Relaxed structures: Si0.53125Ge0.34375Sn0.125/Si0.03125Ge0.96875 on Si(110)

Each layer is strained to the substrate's lattice, and an alloy is one quasirandom cell.

Bulk Si0.53125Ge0.34375Sn0.125, strained in its (110) plane (11 Ge, 17 Si and 4 Sn atoms), relaxed in r2SCAN+rVV10:
32
Lattice="7.682 0 0 0 10.864 0 0 0 8.1484" pbc="T T T"
Ge 3.904 0.05 1.049
Si 3.817 5.473 1.048
Si 5.735 9.408 1.042
Ge 5.721 4.091 1.051
Si 1.941 4.178 1.122
Si 0.009 5.413 1.055
Ge 1.94 9.533 1.143
Ge 7.616 10.843 1.076
Si 5.724 8.049 2.925
Si 3.884 1.415 3.04
Ge 7.636 1.495 2.955
Ge 1.967 2.809 3.032
Si 3.846 6.735 3.026
Ge 0.007 6.763 3.041
Si 5.714 2.812 3.059
Si 1.974 8.124 3.061
Si 2.043 9.487 4.94
Ge 3.816 0.122 5.046
Si 1.929 4.18 4.992
Sn 0.054 0.075 5.057
Si 5.746 4.061 5.051
Si 7.642 5.424 5.055
Si 3.878 5.466 5.058
Sn 5.673 9.275 5.109
Si 3.902 1.285 7.131
Ge 5.71 2.776 7.114
Ge 7.612 6.631 7.146
Sn 1.959 8.176 7.1
Sn 1.954 2.838 7.153
Si 3.913 6.614 7.156
Ge 7.605 1.347 7.25
Si 5.722 8.01 7.291

A superlattice of the two layers (84 Ge, 36 Si and 8 Sn atoms), relaxed in r2SCAN:
128
Lattice="7.682 0 0 0 10.864 0 0 0 32.5867" pbc="T T T"
Si 1.937 4.111 0.968
Si 0.041 5.43 1.043
Si 3.8 5.459 1.021
Si 5.752 9.484 1.045
Ge 7.662 10.862 1.021
Ge 3.869 0.034 1.106
Ge 5.745 4.129 1.052
Ge 1.937 9.471 1.079
Ge 7.661 1.512 2.905
Si 5.728 8.021 2.857
Si 3.868 1.431 3.047
Ge 1.974 2.846 2.971
Si 5.72 2.811 3.035
Ge 0.024 6.748 3.038
Si 3.837 6.709 3.004
Si 1.979 8.112 3.034
Si 1.934 4.192 4.948
Si 2.047 9.49 4.902
Sn 0.05 0.072 5.002
Ge 3.82 0.121 5.034
Si 5.75 4.048 5.031
Si 7.64 5.416 5.043
Si 3.889 5.462 5.04
Sn 5.67 9.26 5.043
Si 3.906 1.276 7.112
Sn 1.956 2.826 7.1
Ge 5.712 2.767 7.091
Si 3.919 6.615 7.127
Ge 7.608 6.633 7.116
Sn 1.961 8.17 7.058
Ge 7.605 1.334 7.211
Si 5.723 8.017 7.244
Si 5.738 9.404 9.149
Ge 3.905 0.04 9.169
Ge 5.725 4.086 9.17
Si 1.941 4.169 9.222
Si 0.011 5.409 9.164
Si 3.817 5.465 9.162
Ge 7.618 10.839 9.199
Ge 1.941 9.524 9.253
Si 5.724 8.042 11.03
Si 3.882 1.41 11.146
Ge 7.638 1.48 11.095
Ge 1.967 2.803 11.139
Si 3.845 6.729 11.135
Ge 0.007 6.758 11.142
Si 5.715 2.799 11.171
Si 1.973 8.119 11.171
Ge 3.809 0.117 13.144
Si 1.929 4.174 13.101
Si 7.642 5.409 13.141
Si 2.043 9.478 13.053
Sn 0.056 0.068 13.217
Si 5.747 4.05 13.155
Si 3.879 5.456 13.162
Sn 5.667 9.275 13.211
Si 3.893 1.286 15.218
Ge 5.711 2.757 15.21
Ge 7.611 6.632 15.205
Sn 1.96 8.164 15.212
Sn 1.948 2.837 15.268
Si 3.913 6.604 15.251
Ge 7.607 1.338 15.429
Si 5.723 7.987 15.381
Ge 3.881 0.038 17.261
Ge 5.734 4.013 17.314
Ge 7.65 5.438 17.325
Ge 3.856 5.471 17.344
Ge 5.772 9.418 17.309
Ge 1.901 9.565 17.376
Si 7.634 10.861 17.37
Ge 1.927 4.115 17.475
Ge 3.86 1.318 19.341
Ge 7.653 1.289 19.371
Ge 1.91 2.692 19.407
Ge 5.764 2.738 19.374
Ge 3.851 6.8 19.371
Ge 7.662 6.783 19.351
Ge 1.912 8.191 19.373
Ge 5.761 8.208 19.407
Ge 0.001 0.032 21.442
Ge 3.835 0.027 21.402
Ge 1.912 4.029 21.429
Ge 5.764 4.06 21.407
Ge 0.006 5.465 21.396
Ge 3.829 5.457 21.401
Ge 1.914 9.479 21.424
Ge 5.762 9.498 21.444
Ge 3.838 1.343 23.445
Ge 0.002 6.764 23.45
Ge 7.681 1.324 23.493
Ge 1.914 2.745 23.48
Ge 5.764 2.748 23.452
Ge 3.835 6.768 23.451
Ge 1.916 8.181 23.465
Ge 5.762 8.172 23.466
Ge 3.842 0.033 25.49
Si 7.678 0.023 25.486
Ge 1.923 4.06 25.507
Ge 5.758 4.057 25.493
Ge 3.84 5.468 25.496
Ge 7.681 5.463 25.498
Ge 1.895 9.511 25.495
Ge 5.785 9.504 25.497
Ge 3.842 1.339 27.538
Ge 7.68 1.319 27.482
Ge 1.915 2.741 27.534
Ge 5.767 2.744 27.529
Ge 0.001 6.772 27.542
Ge 3.84 6.78 27.533
Ge 1.917 8.189 27.531
Ge 5.765 8.185 27.534
Ge 7.68 0.039 29.538
Ge 3.844 0.031 29.584
Ge 1.917 4.05 29.573
Ge 5.767 4.053 29.574
Ge 0 5.473 29.594
Ge 3.842 5.464 29.576
Ge 1.917 9.491 29.573
Ge 5.766 9.485 29.575
Ge 3.848 1.335 31.633
Ge 7.679 1.329 31.582
Ge 1.921 2.746 31.617
Ge 5.764 2.756 31.626
Ge 3.846 6.775 31.627
Ge 1.922 8.185 31.611
Ge 5.763 8.202 31.63
Ge 7.68 6.766 31.656
